Relaxed structures from a DFT study of interstitial F next to interstitial H in CaF2 (Fm-3m)

They can include metastable forms and reference structures, such as a clean host or a free molecule. Learned potentials proposed many of the starting structures, and made any amorphous part.

A periodic cell (Ca40F81H, charge +1, net moment 1 μB), relaxed in HSE06:
122
Lattice="-5.4676 8.2014 8.2014 -8.2014 8.2014 -5.4676 -8.2014 -5.4676 8.2014" pbc="T T T"
F -6.843 6.833 -4.104
Ca -8.201 5.486 -2.727
F -6.857 4.097 -1.35
F -9.587 6.845 -1.363
F -6.836 6.827 -1.361
F -9.612 9.579 -1.364
F -4.127 4.076 -1.344
Ca -2.699 2.746 -0.015
Ca -10.946 5.487 -0.008
Ca -5.485 5.466 0.009
Ca -8.221 8.182 0
Ca -10.925 10.948 0.03
F -4.016 1.449 1.32
F -12.319 4.118 1.349
F -6.814 1.334 1.367
F -1.338 1.383 1.366
F -6.838 4.031 1.396
F -9.588 4.08 1.379
F -4.087 4.139 1.368
F -12.314 6.835 1.362
F -9.573 6.808 1.38
F -6.851 6.782 1.376
F -12.292 9.553 1.421
F -9.574 9.552 1.366
F -12.291 12.302 1.377
Ca -2.749 0.037 2.74
F -5.824 0.355 2.658
Ca -16.39 2.752 2.738
Ca -11.003 2.773 2.679
Ca -5.349 2.816 2.722
Ca -8.197 5.435 2.748
Ca -13.685 5.477 2.736
Ca -10.93 8.183 2.748
Ca -13.623 10.944 2.783
F -6.862 -1.428 4.116
F -4.115 -1.333 4.107
F -9.763 1.305 4.055
H -8.688 1.335 4.142
F -12.323 1.359 4.096
F -15.016 4.108 4.093
F -12.288 4.103 4.075
F -4.057 4.143 4.099
F -15.041 6.849 4.087
F -12.305 6.831 4.085
F -9.561 6.787 4.102
F -6.829 6.788 4.106
F -9.574 9.537 4.101
F -15.033 9.579 4.087
F -15.026 12.317 4.138
F -12.287 12.306 4.123
F -15.032 15.074 4.128
F -7.543 1.343 4.198
F -4.182 1.448 4.204
F -9.531 4.023 4.151
F -6.768 4.023 4.172
F -12.298 9.562 4.152
Ca -13.681 2.716 5.449
Ca -11.02 -0.06 5.515
Ca -5.452 -0.032 5.518
Ca -16.41 5.473 5.455
Ca -10.949 5.473 5.456
Ca -5.416 5.506 5.486
Ca -13.672 8.194 5.47
Ca -8.186 8.191 5.461
Ca -16.406 10.946 5.458
Ca -10.945 10.912 5.492
Ca -8.158 2.982 5.725
F -6.837 -4.083 6.825
F -9.576 -1.335 6.809
F -6.845 -1.335 6.833
F -12.308 1.34 6.842
F -9.55 1.425 6.768
F -6.792 1.443 6.805
F -15.07 4.071 6.806
F -12.307 4.066 6.796
F -17.756 6.841 6.833
F -15.024 6.826 6.811
F -12.283 6.824 6.79
F -9.539 6.841 6.826
F -6.81 6.871 6.844
F -17.763 9.582 6.818
F -15.044 9.577 6.833
F -9.561 9.554 6.817
F -17.771 12.321 6.832
F -15.052 12.317 6.848
F -9.589 4.188 6.922
F -6.782 4.204 6.939
F -12.311 9.561 6.912
Ca -13.688 5.381 8.123
Ca -8.196 0.022 8.189
Ca -10.956 2.731 8.213
Ca -16.41 8.19 8.179
Ca -10.867 8.158 8.16
Ca -19.14 10.949 8.183
Ca -13.729 10.973 8.16
Ca -8.175 5.532 8.271
F -12.323 6.697 9.434
F -9.563 1.383 9.532
F -15.073 6.728 9.495
F -17.741 9.577 9.547
F -9.559 -1.344 9.55
F -12.307 1.361 9.567
F -15.043 4.047 9.553
F -12.31 4.06 9.554
F -9.563 4.108 9.586
F -17.767 6.84 9.584
F -9.549 6.843 9.567
F -14.961 9.499 9.589
F -20.471 9.583 9.574
Ca -13.657 7.896 10.755
Ca -10.909 0.027 10.927
Ca -13.674 2.715 10.928
Ca -16.433 5.419 10.931
Ca -10.926 5.445 10.926
Ca -19.131 8.199 10.941
F -12.293 1.379 12.301
F -15.039 4.086 12.293
F -12.308 4.09 12.286
F -17.776 6.804 12.322
F -15.045 6.832 12.256
Ca -13.677 5.449 13.668
F -15.033 4.119 15.029

A periodic cell (Ca40F81H), relaxed in HSE06:
122
Lattice="-5.4676 8.2014 8.2014 -8.2014 8.2014 -5.4676 -8.2014 -5.4676 8.2014" pbc="T T T"
F -6.832 6.826 -4.11
F -6.837 4.097 -1.391
F -4.103 4.102 -1.372
F -9.56 6.821 -1.381
F -6.827 6.824 -1.38
F -9.502 9.54 -1.396
Ca -10.825 10.867 -0.069
Ca -8.197 2.733 0.012
Ca -2.744 2.731 0.002
Ca -10.945 5.471 -0.003
Ca -5.462 5.46 -0.001
Ca -8.172 8.184 -0.014
F -6.832 4.101 1.349
F -9.574 6.843 1.35
F -9.52 9.56 1.343
F -12.356 12.248 1.312
F -6.829 1.377 1.368
F -4.101 1.372 1.355
F -1.359 1.353 1.353
F -12.304 4.097 1.367
F -9.576 4.105 1.369
F -4.104 4.101 1.366
F -12.306 6.834 1.366
F -6.829 6.837 1.352
F -12.22 9.542 1.446
Ca -2.715 -0.029 2.704
Ca -10.927 2.738 2.744
Ca -13.663 5.467 2.725
Ca -8.226 5.486 2.703
Ca -10.927 8.188 2.745
Ca -5.458 2.744 2.784
Ca -13.738 10.865 2.843
F -6.892 1.314 4.047
F -3.987 1.305 4.038
F -6.891 4.215 4.036
F -6.829 -1.365 4.11
F -4.1 -1.378 4.105
F -12.308 1.363 4.096
F -9.578 1.38 4.113
F -15.029 4.088 4.089
F -12.302 4.099 4.1
F -9.572 4.103 4.106
F -4.018 4.181 4.073
F -15.03 6.82 4.103
F -12.3 6.828 4.106
F -9.569 6.839 4.102
F -6.856 6.905 4.07
F -12.322 9.556 4.144
F -9.582 9.58 4.088
F -15.048 12.275 4.146
F -12.314 12.289 4.056
F -15.026 15.014 4.078
F -15.058 9.539 4.17
F -5.49 2.712 5.445
Ca -16.374 5.455 5.45
Ca -5.536 5.578 5.397
Ca -8.197 -2.721 5.466
Ca -10.927 0.011 5.471
Ca -5.458 0.051 5.477
Ca -13.658 2.731 5.464
Ca -8.149 2.744 5.477
Ca -10.926 5.462 5.469
Ca -13.666 8.181 5.497
Ca -8.218 8.232 5.463
Ca -16.419 10.932 5.498
Ca -10.939 10.938 5.469
Ca -13.669 13.66 5.466
H -4.922 3.28 6.013
F -6.837 -4.124 6.83
F -9.576 -1.364 6.838
F -6.832 -1.384 6.834
F -12.302 1.367 6.832
F -9.572 1.373 6.836
F -15.007 4.094 6.826
F -12.291 4.099 6.832
F -9.562 4.101 6.834
F -17.722 6.812 6.825
F -15.022 6.825 6.839
F -12.293 6.831 6.843
F -9.57 6.846 6.837
F -6.846 6.88 6.806
F -17.783 9.556 6.845
F -12.306 9.568 6.847
F -9.578 9.578 6.825
F -17.779 12.293 6.843
F -6.891 1.303 6.948
F -6.86 4.182 6.915
F -15.043 9.562 6.863
F -15.039 12.298 6.85
Ca -8.226 -0.03 8.219
Ca -10.926 2.737 8.195
Ca -13.659 5.466 8.199
Ca -8.221 5.477 8.21
Ca -16.404 8.201 8.205
Ca -10.941 8.214 8.211
Ca -19.14 10.937 8.204
F -9.574 -1.383 9.576
F -12.3 1.373 9.561
F -9.569 1.369 9.572
F -15.022 4.106 9.558
F -12.293 4.11 9.563
F -9.57 4.104 9.579
F -17.815 6.825 9.558
F -15.06 6.83 9.563
F -12.313 6.838 9.571
F -9.575 6.838 9.571
F -20.515 9.525 9.554
F -17.776 9.564 9.574
F -15.042 9.568 9.577
Ca -10.927 0.012 10.921
Ca -13.666 2.764 10.914
Ca -16.404 5.472 10.933
Ca -10.941 5.478 10.947
Ca -19.127 8.212 10.945
Ca -13.682 8.197 10.93
F -12.322 1.411 12.289
F -15.043 4.13 12.295
F -12.306 4.114 12.301
F -17.776 6.841 12.297
F -15.042 6.844 12.3
F -15.039 4.117 15.031
Ca -13.669 2.733 16.393

A periodic cell (Ca40F81H, charge +1, net moment 1 μB), relaxed in DD-r2SCAN (45.6% exact exchange):
122
Lattice="-5.4035 8.1053 8.1053 -8.1053 8.1053 -5.4035 -8.1053 -5.4035 8.1053" pbc="T T T"
F -6.74 6.752 -4.056
Ca -8.104 5.415 -2.69
F -9.484 6.763 -1.351
F -6.77 4.044 -1.331
F -4.072 4.038 -1.336
F -6.76 6.747 -1.347
F -9.499 9.467 -1.349
Ca -2.676 2.717 -0.016
Ca -10.819 5.419 -0.009
Ca -5.421 5.404 0.006
Ca -8.129 8.088 -0.003
Ca -10.81 10.82 0.022
F -3.99 1.43 1.305
F -1.335 1.366 1.348
F -12.169 4.067 1.336
F -4.046 4.086 1.35
F -12.174 6.757 1.342
F -9.474 9.441 1.348
F -6.74 1.307 1.392
F -9.468 4.033 1.365
F -6.76 4.002 1.379
F -9.466 6.731 1.36
F -6.774 6.715 1.358
F -12.165 9.447 1.391
F -12.151 12.163 1.362
F -5.681 0.249 2.614
Ca -2.715 0.037 2.704
Ca -16.199 2.718 2.706
Ca -10.856 2.735 2.654
Ca -5.324 2.776 2.687
Ca -13.525 5.412 2.702
Ca -8.107 5.383 2.714
Ca -10.81 8.091 2.711
Ca -13.472 10.821 2.75
F -4.089 -1.31 4.049
F -12.115 1.344 4.045
F -9.503 1.312 4.028
F -14.847 4.059 4.045
F -12.151 4.052 4.029
F -14.869 6.767 4.038
F -12.167 6.752 4.038
F -14.86 9.468 4.048
F -6.799 -1.396 4.061
H -8.437 1.331 4.088
F -7.299 1.343 4.132
F -4.139 1.425 4.136
F -9.434 3.985 4.102
F -6.716 3.999 4.119
F -4.032 4.091 4.052
F -9.455 6.717 4.053
F -6.754 6.723 4.058
F -9.467 9.432 4.052
F -12.157 9.452 4.091
F -14.855 12.173 4.087
F -12.146 12.165 4.075
F -14.846 14.896 4.079
Ca -10.869 -0.048 5.441
Ca -13.514 2.686 5.385
Ca -16.223 5.408 5.39
Ca -10.826 5.414 5.394
Ca -5.363 5.443 5.422
Ca -13.517 8.101 5.405
Ca -8.097 8.101 5.398
Ca -16.211 10.817 5.403
Ca -10.817 10.791 5.423
Ca -5.407 -0.02 5.454
Ca -8.08 2.942 5.648
F -6.757 -4.035 6.744
F -9.459 -1.321 6.73
F -9.447 1.406 6.694
F -6.736 1.424 6.739
F -14.895 4.019 6.721
F -12.163 4.021 6.718
F -14.861 6.744 6.729
F -12.154 6.745 6.716
F -17.565 6.759 6.749
F -9.438 6.763 6.745
F -9.45 9.45 6.739
F -17.559 9.469 6.741
F -6.77 -1.322 6.752
F -12.165 1.33 6.756
F -9.484 4.141 6.842
F -6.74 6.787 6.764
F -12.164 9.445 6.814
F -14.867 9.458 6.765
F -17.564 12.178 6.752
F -14.868 12.165 6.774
F -6.707 4.151 6.852
Ca -13.536 5.32 8.025
Ca -8.105 0.021 8.1
Ca -10.831 2.701 8.119
Ca -16.23 8.094 8.079
Ca -10.758 8.075 8.067
Ca -18.917 10.821 8.091
Ca -13.542 10.82 8.089
Ca -8.084 5.467 8.17
F -12.184 6.619 9.322
F -9.453 -1.329 9.439
F -9.455 1.366 9.427
F -14.875 4.008 9.441
F -12.174 4.016 9.443
F -14.907 6.653 9.376
F -17.545 9.465 9.439
F -12.168 1.346 9.454
F -9.455 4.056 9.472
F -17.565 6.759 9.466
F -9.438 6.761 9.454
F -14.816 9.39 9.491
F -20.239 9.472 9.463
Ca -13.514 7.822 10.616
Ca -10.793 0.023 10.799
Ca -13.521 2.687 10.8
Ca -16.248 5.36 10.799
Ca -10.807 5.377 10.793
Ca -18.904 8.106 10.811
F -12.167 4.047 12.143
F -14.868 4.05 12.148
F -14.88 6.768 12.11
F -12.153 1.365 12.156
F -17.57 6.732 12.172
Ca -13.522 5.388 13.508
F -14.858 4.068 14.854

A periodic cell (Ca40F81H), relaxed in DD-r2SCAN (45.6% exact exchange):
122
Lattice="-5.4035 8.1053 8.1053 -8.1053 8.1053 -5.4035 -8.1053 -5.4035 8.1053" pbc="T T T"
F -6.753 6.746 -4.061
F -6.757 4.049 -1.368
F -4.055 4.053 -1.353
F -9.449 6.741 -1.362
F -6.747 6.743 -1.363
F -9.397 9.429 -1.378
Ca -10.71 10.744 -0.062
Ca -8.103 2.701 0.012
Ca -2.713 2.699 0.005
Ca -10.818 5.408 -0.003
Ca -5.399 5.396 0.001
Ca -8.081 8.089 -0.012
F -1.344 1.339 1.338
F -4.054 1.354 1.345
F -6.753 4.052 1.339
F -9.463 6.762 1.336
F -6.749 6.756 1.338
F -9.416 9.445 1.332
F -12.208 12.109 1.302
F -6.752 1.359 1.353
F -12.161 4.05 1.352
F -9.466 4.056 1.351
F -4.057 4.052 1.358
F -12.162 6.761 1.351
F -12.082 9.443 1.427
Ca -2.684 -0.028 2.675
Ca -10.801 2.704 2.711
Ca -13.504 5.404 2.694
Ca -8.13 5.421 2.673
Ca -10.8 8.094 2.715
Ca -5.397 2.709 2.755
Ca -13.573 10.742 2.8
F -12.163 1.346 4.048
F -6.811 1.298 4
F -3.947 1.293 3.996
F -14.853 4.04 4.042
F -3.977 4.128 4.04
F -6.809 4.159 3.994
F -6.778 6.818 4.024
F -9.469 9.467 4.044
F -12.171 12.144 4.015
F -14.849 14.84 4.034
F -4.054 -1.357 4.057
F -6.752 -1.349 4.061
F -9.464 1.361 4.064
F -12.158 4.051 4.052
F -9.459 4.053 4.057
F -14.855 6.741 4.055
F -12.157 6.747 4.059
F -9.458 6.758 4.056
F -14.883 9.427 4.117
F -12.176 9.442 4.092
F -14.874 12.136 4.092
Ca -5.468 5.501 5.339
Ca -8.103 -2.691 5.403
Ca -10.801 0.009 5.407
Ca -5.397 0.053 5.412
Ca -13.499 2.698 5.4
Ca -8.052 2.709 5.412
F -5.43 2.676 5.379
Ca -16.186 5.391 5.388
Ca -10.798 5.397 5.406
Ca -13.508 8.086 5.43
Ca -8.122 8.132 5.401
Ca -16.227 10.804 5.431
Ca -10.812 10.809 5.406
Ca -13.509 13.5 5.403
H -4.873 3.234 5.936
F -14.835 4.045 6.748
F -17.521 6.735 6.744
F -6.769 6.794 6.733
F -9.466 9.464 6.75
F -6.757 -4.07 6.752
F -9.466 -1.352 6.758
F -6.753 -1.363 6.755
F -12.158 1.35 6.753
F -9.459 1.355 6.755
F -12.148 4.05 6.752
F -9.445 4.052 6.754
F -6.768 4.129 6.831
F -14.851 6.745 6.76
F -12.151 6.749 6.762
F -9.46 6.764 6.757
F -17.574 9.447 6.766
F -14.866 9.45 6.779
F -12.163 9.456 6.765
F -17.571 12.153 6.763
F -14.863 12.154 6.768
F -6.809 1.291 6.861
Ca -8.13 -0.029 8.123
Ca -10.798 2.704 8.099
Ca -13.501 5.401 8.103
Ca -8.124 5.413 8.115
Ca -16.213 8.104 8.108
Ca -10.814 8.116 8.116
Ca -5.404 8.104 8.097
Ca -18.917 10.809 8.108
F -12.157 1.357 9.449
F -14.851 4.058 9.447
F -17.603 6.744 9.446
F -20.276 9.418 9.443
F -9.463 -1.367 9.465
F -9.458 1.353 9.46
F -12.151 4.06 9.452
F -9.46 4.055 9.467
F -14.882 6.749 9.451
F -12.168 6.756 9.458
F -9.463 6.756 9.459
F -17.57 9.452 9.462
F -14.869 9.454 9.463
Ca -10.8 0.013 10.796
Ca -13.508 2.728 10.788
Ca -16.213 5.406 10.806
Ca -10.814 5.414 10.818
Ca -18.907 8.111 10.814
Ca -13.524 8.098 10.8
F -12.176 1.39 12.145
F -14.866 4.077 12.153
F -12.163 4.063 12.158
F -17.57 6.76 12.154
F -14.869 6.76 12.157
F -14.863 4.065 14.857

A periodic cell (Ca40F81H, charge +1, net moment 1 μB), relaxed in r2SCAN:
122
Lattice="-5.4383 8.1575 8.1575 -8.1575 8.1575 -5.4383 -8.1575 -5.4383 8.1575" pbc="T T T"
F -6.791 6.797 -4.083
Ca -8.158 5.458 -2.713
F -9.546 6.81 -1.359
F -6.804 6.791 -1.355
F -9.557 9.529 -1.357
F -6.82 4.075 -1.344
F -4.103 4.06 -1.339
Ca -2.692 2.734 -0.015
Ca -5.458 5.434 0.01
Ca -10.892 5.46 -0.007
Ca -8.181 8.139 -0.003
Ca -10.869 10.893 0.029
F -4.009 1.438 1.306
F -12.252 4.097 1.343
F -12.255 6.806 1.345
F -6.781 1.323 1.369
F -1.341 1.376 1.358
F -6.808 4.006 1.387
F -9.537 4.066 1.369
F -4.076 4.107 1.365
F -6.818 6.749 1.367
F -9.526 6.775 1.371
F -12.238 9.508 1.406
F -9.529 9.504 1.359
F -12.225 12.241 1.372
Ca -2.744 0.041 2.722
F -5.739 0.275 2.655
Ca -16.304 2.737 2.723
Ca -10.933 2.758 2.668
Ca -5.347 2.775 2.714
Ca -8.156 5.412 2.734
Ca -13.614 5.451 2.717
Ca -10.878 8.144 2.728
Ca -13.554 10.887 2.767
F -9.632 1.316 4.046
F -6.836 -1.422 4.098
F -4.107 -1.323 4.076
H -8.551 1.344 4.113
F -12.218 1.354 4.072
F -9.491 4.008 4.125
F -6.749 4.019 4.146
F -14.941 4.087 4.07
F -12.229 4.082 4.053
F -4.05 4.113 4.079
F -14.965 6.813 4.066
F -12.245 6.797 4.061
F -9.514 6.758 4.078
F -6.796 6.762 4.083
F -14.955 9.529 4.07
F -12.234 9.513 4.128
F -9.527 9.492 4.078
F -12.222 12.244 4.101
F -14.948 12.251 4.112
F -14.944 14.995 4.105
F -7.395 1.358 4.16
F -4.146 1.438 4.176
Ca -13.604 2.703 5.419
Ca -16.327 5.443 5.425
Ca -10.895 5.448 5.426
Ca -13.603 8.152 5.441
Ca -8.148 8.15 5.431
Ca -16.322 10.887 5.43
Ca -10.947 -0.052 5.481
Ca -5.443 -0.019 5.472
Ca -5.392 5.477 5.455
Ca -10.886 10.858 5.461
Ca -8.127 2.965 5.689
F -9.506 1.414 6.734
F -6.802 -4.061 6.788
F -9.523 -1.33 6.774
F -6.814 -1.327 6.794
F -12.246 1.336 6.803
F -6.772 1.435 6.776
F -14.991 4.046 6.765
F -12.241 4.046 6.759
F -17.669 6.805 6.797
F -14.951 6.789 6.775
F -12.225 6.79 6.755
F -9.493 6.803 6.787
F -6.778 6.83 6.806
F -17.671 9.531 6.784
F -14.966 9.525 6.8
F -9.513 9.506 6.781
F -17.678 12.259 6.794
F -14.972 12.252 6.809
F -9.545 4.168 6.885
F -6.745 4.178 6.897
F -12.247 9.51 6.879
Ca -8.155 0.022 8.148
Ca -13.621 5.353 8.077
Ca -16.324 8.148 8.135
Ca -10.813 8.116 8.128
Ca -19.039 10.892 8.14
Ca -13.654 10.914 8.119
Ca -10.902 2.716 8.17
Ca -8.131 5.5 8.222
F -14.992 6.7 9.444
F -12.257 6.656 9.375
F -9.514 -1.337 9.501
F -12.246 1.351 9.515
F -9.517 1.374 9.485
F -14.968 4.031 9.501
F -12.25 4.039 9.503
F -9.516 4.082 9.53
F -17.669 6.807 9.532
F -9.49 6.797 9.512
F -20.363 9.534 9.523
F -17.647 9.528 9.498
F -14.883 9.457 9.547
Ca -13.572 7.864 10.696
Ca -10.86 0.021 10.87
Ca -13.606 2.702 10.869
Ca -16.345 5.396 10.872
Ca -10.873 5.42 10.861
Ca -19.025 8.159 10.882
F -12.23 1.371 12.234
F -14.962 4.072 12.227
F -12.245 4.07 12.219
F -14.966 6.808 12.193
F -17.681 6.773 12.254
Ca -13.61 5.418 13.599
F -14.956 4.093 14.951

A periodic cell (Ca40F81H), relaxed in r2SCAN:
122
Lattice="-5.4383 8.1575 8.1575 -8.1575 8.1575 -5.4383 -8.1575 -5.4383 8.1575" pbc="T T T"
F -6.796 6.79 -4.087
F -6.801 4.075 -1.378
F -4.082 4.079 -1.362
F -9.51 6.784 -1.372
F -6.791 6.786 -1.372
F -9.456 9.488 -1.388
Ca -10.775 10.81 -0.065
Ca -8.155 2.718 0.012
Ca -2.731 2.716 0.004
Ca -10.888 5.442 -0.003
Ca -5.434 5.43 0.001
Ca -8.131 8.14 -0.013
F -1.352 1.347 1.346
F -6.796 4.078 1.346
F -9.525 6.806 1.343
F -6.793 6.8 1.346
F -9.475 9.506 1.34
F -12.284 12.189 1.313
F -6.795 1.369 1.362
F -4.08 1.364 1.352
F -12.239 4.076 1.361
F -9.526 4.082 1.36
F -4.084 4.078 1.365
F -12.241 6.802 1.359
F -12.157 9.5 1.438
Ca -2.701 -0.03 2.69
Ca -10.869 2.722 2.73
Ca -13.591 5.439 2.711
Ca -8.184 5.456 2.688
Ca -10.869 8.145 2.732
Ca -5.431 2.728 2.773
Ca -13.663 10.808 2.822
F -6.856 1.305 4.025
F -3.97 1.299 4.019
F -6.855 4.188 4.016
F -6.822 6.864 4.049
F -12.249 12.222 4.038
F -6.795 -1.357 4.088
F -4.08 -1.367 4.083
F -12.241 1.355 4.075
F -9.525 1.371 4.091
F -14.948 4.066 4.068
F -12.236 4.077 4.079
F -9.52 4.079 4.084
F -4 4.157 4.062
F -14.95 6.784 4.081
F -12.235 6.79 4.085
F -9.518 6.801 4.082
F -14.98 9.486 4.145
F -12.255 9.503 4.12
F -9.531 9.529 4.069
F -14.97 12.212 4.121
F -14.944 14.934 4.058
Ca -8.155 -2.707 5.438
Ca -10.869 0.01 5.442
Ca -5.431 0.054 5.448
Ca -13.586 2.716 5.435
Ca -8.102 2.728 5.448
F -5.467 2.692 5.411
Ca -16.289 5.425 5.422
Ca -10.868 5.432 5.441
Ca -5.506 5.54 5.371
Ca -8.175 8.186 5.436
Ca -10.882 10.879 5.441
Ca -13.596 13.586 5.438
Ca -13.595 8.137 5.467
Ca -16.332 10.873 5.468
H -4.895 3.265 5.983
F -6.801 -4.098 6.795
F -9.527 -1.36 6.802
F -6.796 -1.374 6.798
F -12.236 1.359 6.796
F -9.52 1.364 6.799
F -14.93 4.071 6.791
F -12.226 4.076 6.796
F -9.508 4.078 6.798
F -17.632 6.777 6.787
F -14.946 6.788 6.803
F -12.229 6.793 6.806
F -9.521 6.808 6.801
F -6.813 6.839 6.774
F -17.688 9.506 6.81
F -14.962 9.511 6.824
F -12.242 9.517 6.809
F -9.528 9.525 6.792
F -17.685 12.23 6.807
F -14.959 12.232 6.812
F -6.855 1.296 6.908
F -6.815 4.158 6.878
Ca -5.439 8.156 8.148
Ca -8.184 -0.031 8.176
Ca -10.868 2.721 8.151
Ca -13.588 5.436 8.156
Ca -8.177 5.448 8.167
Ca -16.318 8.156 8.161
Ca -10.884 8.169 8.168
Ca -19.039 10.878 8.16
F -9.525 -1.377 9.526
F -12.235 1.365 9.51
F -9.518 1.362 9.521
F -14.946 4.084 9.507
F -12.229 4.087 9.513
F -9.521 4.081 9.528
F -17.718 6.788 9.507
F -14.979 6.792 9.511
F -12.248 6.8 9.52
F -9.525 6.8 9.52
F -20.407 9.476 9.503
F -17.682 9.513 9.524
F -14.964 9.515 9.525
Ca -10.869 0.013 10.865
Ca -13.595 2.747 10.857
Ca -16.318 5.441 10.875
Ca -10.884 5.449 10.889
Ca -19.026 8.167 10.886
Ca -13.612 8.15 10.87
F -12.255 1.4 12.223
F -14.962 4.104 12.23
F -12.242 4.09 12.236
F -17.682 6.804 12.233
F -14.964 6.805 12.235
F -14.959 4.093 14.952
